Relaxed structures: amorphous Ti62Zr38 oxide

A learned potential made each cell by melting and quenching, and DFT then relaxed it at 0 K.

A cell of the glass, with its volume free (O68Ti21Zr13), relaxed in r2SCAN+rVV10:
102
Lattice="10.5621 0 0 0 10.5621 0 0 0 10.5621" pbc="T T T"
O 4.206 1.592 0.112
O 4.044 7.989 0.208
Zr 10.188 4.028 0.386
O 1.892 0.469 0.932
Ti 5.85 1.123 0.946
O 1.809 7.005 0.967
Ti 6.633 4.575 1.086
O 7.918 8.007 1.127
Zr 5.823 8.496 1.123
O 8.398 4.892 1.213
Zr 2.485 8.965 1.166
O 5.92 6.334 1.422
O 9.735 0.875 1.532
Ti 3.003 2.185 1.451
O 1.018 2.923 1.539
O 3.331 3.962 1.495
O 6.815 2.576 1.574
Ti 8.754 9.807 1.664
O 10.42 8.746 1.888
O 0.19 5.297 2.014
O 4.268 9.657 1.985
O 6.908 10.324 2.043
Zr 2.252 5.493 2.219
Zr 9.362 6.781 2.201
O 4.663 1.741 2.606
O 5.757 4.408 2.846
Ti 0.444 1.745 2.875
O 3.748 6.867 2.935
O 2.286 1.523 3.165
Ti 5.617 6.27 3.284
O 2.122 9.012 3.255
O 5.858 8.186 3.417
Ti 6.19 2.752 3.53
O 8.606 9.05 3.469
O 7.733 6.209 3.55
Ti 3.896 8.63 3.818
O 10.28 0.469 4.019
Zr 0.212 9.036 3.968
O 7.2 1.239 4.126
O 10.351 7.063 4.058
O 10.512 2.968 4.196
O 1.954 4.973 4.175
Ti 3.667 1.461 4.437
O 7.839 3.607 4.351
Zr 6.96 9.775 4.431
O 4.822 10.437 4.607
O 4.894 2.744 4.909
O 5.008 5.679 4.897
Ti 8.333 5.282 5.011
Zr 8.875 1.879 5.181
Ti 1.214 4.046 5.417
O 2.313 2.515 5.481
O 3.589 8.277 5.489
O 2.603 0.174 5.705
O 10.074 5.094 5.738
O 8.364 10.418 5.85
O 8.533 7.246 6.039
O 0.343 8.783 6.009
O 6.156 8.681 6.123
O 7.073 5.277 6.344
Ti 4.799 4.882 6.448
Ti 10.402 6.986 6.417
O 10.393 1.337 6.476
O 3.015 4.713 6.655
Zr 4.291 9.839 6.681
Ti 1.796 1.312 6.922
O 8.424 2.947 6.932
Ti 7.013 7.341 7.088
Zr 9.652 9.867 7.33
O 5.832 0.505 7.542
O 1.002 3.257 7.522
O 5.519 3.409 7.534
O 1.013 6.177 7.519
O 5.34 6.285 7.617
O 3.427 1.123 7.87
Ti 9.865 2.465 8.136
O 10.033 7.983 8.223
O 4.011 8.717 8.243
O 7.76 8.992 8.152
O 0.834 0.224 8.251
Zr 7.316 4.37 8.253
Ti 2.246 4.593 8.43
O 8.808 0.858 8.527
O 7.989 6.329 8.49
Ti 4.709 2.19 8.742
Ti 7.023 0.21 8.819
O 3.405 3.447 9.118
O 2.991 6.223 9.081
Ti 4.523 7.285 9.133
O 9.023 3.859 9.185
Zr 0.947 7.075 9.514
O 6.447 1.856 9.641
O 6.334 7.635 9.734
Ti 8.322 7.786 9.717
O 0.094 2.237 9.858
O 6.184 4.496 9.937
O 1.007 4.905 9.871
O 1.388 8.995 9.977
Zr 0.304 0.249 10.27
O 9.109 9.619 10.315
O 6.12 10.123 10.326
O 9.741 6.777 10.53

A cell of the glass, with its volume free (O68Ti21Zr13), relaxed in r2SCAN+rVV10:
102
Lattice="10.6662 0 0 0 10.6662 0 0 0 10.6662" pbc="T T T"
O 1.401 1.195 0.004
Ti 1.213 3.865 0.033
O 3.17 3.915 0.104
O 2.663 9.289 0.127
Zr 4.646 9.761 0.484
Zr 0.753 10.092 0.519
Ti 3.393 5.775 0.826
Ti 6.643 6.675 0.772
O 1.53 5.455 1.046
O 8.124 7.719 1.012
O 5.451 8.079 1.249
Ti 9.415 2.121 1.294
O 7.868 5.267 1.263
O 5.835 0.251 1.543
O 9.72 0.33 1.55
O 0.345 3.161 1.459
O 5.165 5.576 1.546
O 4.965 2.894 1.566
O 7.738 2.53 1.694
Ti 6.643 3.939 1.711
O 10.487 7.176 1.706
O 3.033 6.856 2.4
O 1.07 9.975 2.592
O 3.863 9.531 2.661
Ti 1.2 6.414 2.949
O 3.633 1.339 2.957
Zr 8.852 7.604 3.02
Ti 5.333 0.128 3.24
O 6.859 6.801 3.248
Zr 4.887 7.57 3.248
O 9.779 2.104 3.305
Ti 4.132 3.085 3.319
O 2.484 3.763 3.33
Ti 10.168 0.242 3.401
O 0.109 5.026 3.394
O 6.112 3.901 3.578
O 8.761 9.496 3.562
Ti 0.633 3.336 3.682
Ti 2.529 10.63 3.686
O 0.138 7.725 3.971
O 6.151 9.29 3.953
O 6.689 1.125 4.104
O 1.147 1.2 4.187
O 4.878 5.898 4.691
O 2.042 6.494 4.792
Zr 6.932 5.434 4.927
O 8.713 6.529 4.877
O 3.993 0.094 4.99
O 4.541 2.668 5.087
O 4.12 8.119 5.09
O 1.898 9.498 5.145
O 8.017 3.689 5.18
O 9.487 0.324 5.281
Ti 6.635 2.585 5.293
Zr 7.489 10.174 5.34
O 0.459 3.318 5.534
Ti 1.072 7.932 5.547
Ti 0.126 1.52 5.954
Ti 3.649 6.393 6.018
Ti 3.646 9.47 6.188
O 7.79 8.528 6.426
O 5.917 4.039 6.525
O 3.014 4.746 6.614
O 6.915 1.263 6.658
Ti 9.059 6.937 6.684
O 5.614 9.638 6.746
Ti 4.131 3.387 6.829
O 10.382 8.375 6.779
O 1.41 0.874 6.917
O 10.314 5.69 6.998
O 7.336 6.09 7.008
O 2.445 7.743 6.968
O 9.722 2.088 7.371
O 4.881 6.887 7.399
O 3.837 1.682 7.496
Zr 10.331 3.97 7.96
Zr 6.461 7.984 7.953
O 3.409 9.914 8.089
Zr 5.366 0.457 8.172
O 8.647 10.503 8.335
O 8.255 3.763 8.382
Zr 6.507 4.717 8.497
O 4.657 3.804 8.643
O 8.738 7.572 8.647
Ti 9.846 9.195 8.581
Ti 8.313 1.703 8.659
Zr 2.17 1.028 8.773
O 1.347 3.094 8.839
O 0.95 9.93 8.937
Zr 2.425 8.144 9.006
O 6.552 1.689 9.243
O 0.709 7.325 9.396
O 5.737 9.397 9.388
O 6.538 6.515 9.591
O 10.391 4.839 9.878
O 4.135 1.049 9.983
O 3.511 6.783 10.04
O 9.327 1.991 10.099
Ti 4.753 2.866 10.365
O 6.286 3.928 10.435
O 9.83 9.038 10.425
Zr 9.783 6.821 10.507

A cell of the glass, with its volume free (O68Ti21Zr13), relaxed in r2SCAN+rVV10:
102
Lattice="10.5098 0 0 0 10.5098 0 0 0 10.5098" pbc="T T T"
O 4.267 4.566 0.019
O 1.773 6.038 0.108
O 6.712 8.143 0.099
O 4.835 1.832 0.192
Ti 5.897 3.636 0.192
O 6.948 5.412 0.537
O 4.225 7.174 0.61
O 10.177 1.133 0.675
O 2.082 9.092 0.716
O 9.574 9.239 0.899
Ti 5.903 6.972 1.249
Ti 1.306 2.435 1.394
Ti 8.801 5.584 1.402
O 6.932 10.461 1.487
O 2.772 3.475 1.604
O 0.011 4.945 1.556
Zr 3.059 5.643 1.738
O 2.328 1.008 1.776
O 5.855 3.447 1.939
Ti 9.173 0.283 2.291
Zr 4.192 1.909 2.344
O 4.989 5.745 2.534
O 8.605 7.015 2.466
O 8.558 1.849 2.72
O 2.734 7.476 2.737
O 6.093 7.981 2.785
O 4.238 10.237 2.759
Zr 2.237 9.627 2.89
O 8.566 4.493 2.989
O 0.71 2.822 3.102
O 0.261 0.275 3.242
O 6 1.455 3.305
O 1.84 5.242 3.43
Ti 10.483 4.589 3.546
Zr 6.119 9.973 3.52
Zr 7.164 3.097 3.581
O 8.271 9.676 3.629
O 0.689 8.355 3.684
O 4.002 3.01 4.022
Zr 9.297 7.94 4.124
Zr 5.613 6.598 4.298
Ti 1.817 6.926 4.325
O 2.417 0.92 4.511
Ti 0.748 1.632 4.641
O 10.396 6.16 4.562
O 6.339 4.711 4.821
O 3.7 6.446 4.906
O 2.787 8.936 4.902
O 10.057 3.442 5.066
O 7.674 7.25 5.246
O 5.527 8.678 5.193
O 7.639 2.231 5.39
O 5.183 0.564 5.513
Zr 3.694 2.299 5.78
O 10.109 0.812 5.922
Ti 3.904 9.699 6.041
O 1.725 2.636 6.19
O 9.921 8.631 6.306
O 1.77 6.961 6.434
Ti 8.975 3.109 6.483
O 5.547 2.81 6.634
O 5.652 6.533 6.572
Ti 6.873 8.086 6.598
O 7.524 9.913 6.645
Ti 5.997 4.578 6.71
Ti 6.602 1.183 6.752
Ti 3.63 6.703 6.777
O 4.001 4.741 6.863
O 7.971 4.594 7.043
O 3.233 0.559 7.205
Ti 9.353 10.31 7.222
O 4.117 8.501 7.428
Ti 0.39 7.637 7.585
O 8.251 1.645 7.68
O 10.115 3.203 7.926
Zr 1.484 2.35 8.192
O 7.576 7.516 8.203
O 5.776 0.886 8.331
O 10.228 6.108 8.313
O 3.58 2.731 8.431
O 10.502 0.77 8.528
O 1.828 4.484 8.521
O 6.066 4.635 8.697
O 3.597 6.485 8.671
O 1.627 8.565 8.681
O 9.771 8.904 8.743
Ti 3.656 4.635 8.788
Zr 7.94 5.628 8.925
Ti 3.975 0.983 9.065
O 2.218 0.816 9.603
Zr 9.169 2.165 9.614
O 8.005 10.436 9.568
Zr 3.395 8.327 9.709
Ti 0.528 5.046 9.811
O 4.654 9.898 9.941
O 9.055 4.276 10.021
Ti 8.421 8.571 10.124
Zr 0.617 9.931 10.101
O 0.749 3.084 10.16
O 7.244 2.3 10.289
Ti 6.431 0.432 10.374
O 9.052 6.774 10.38
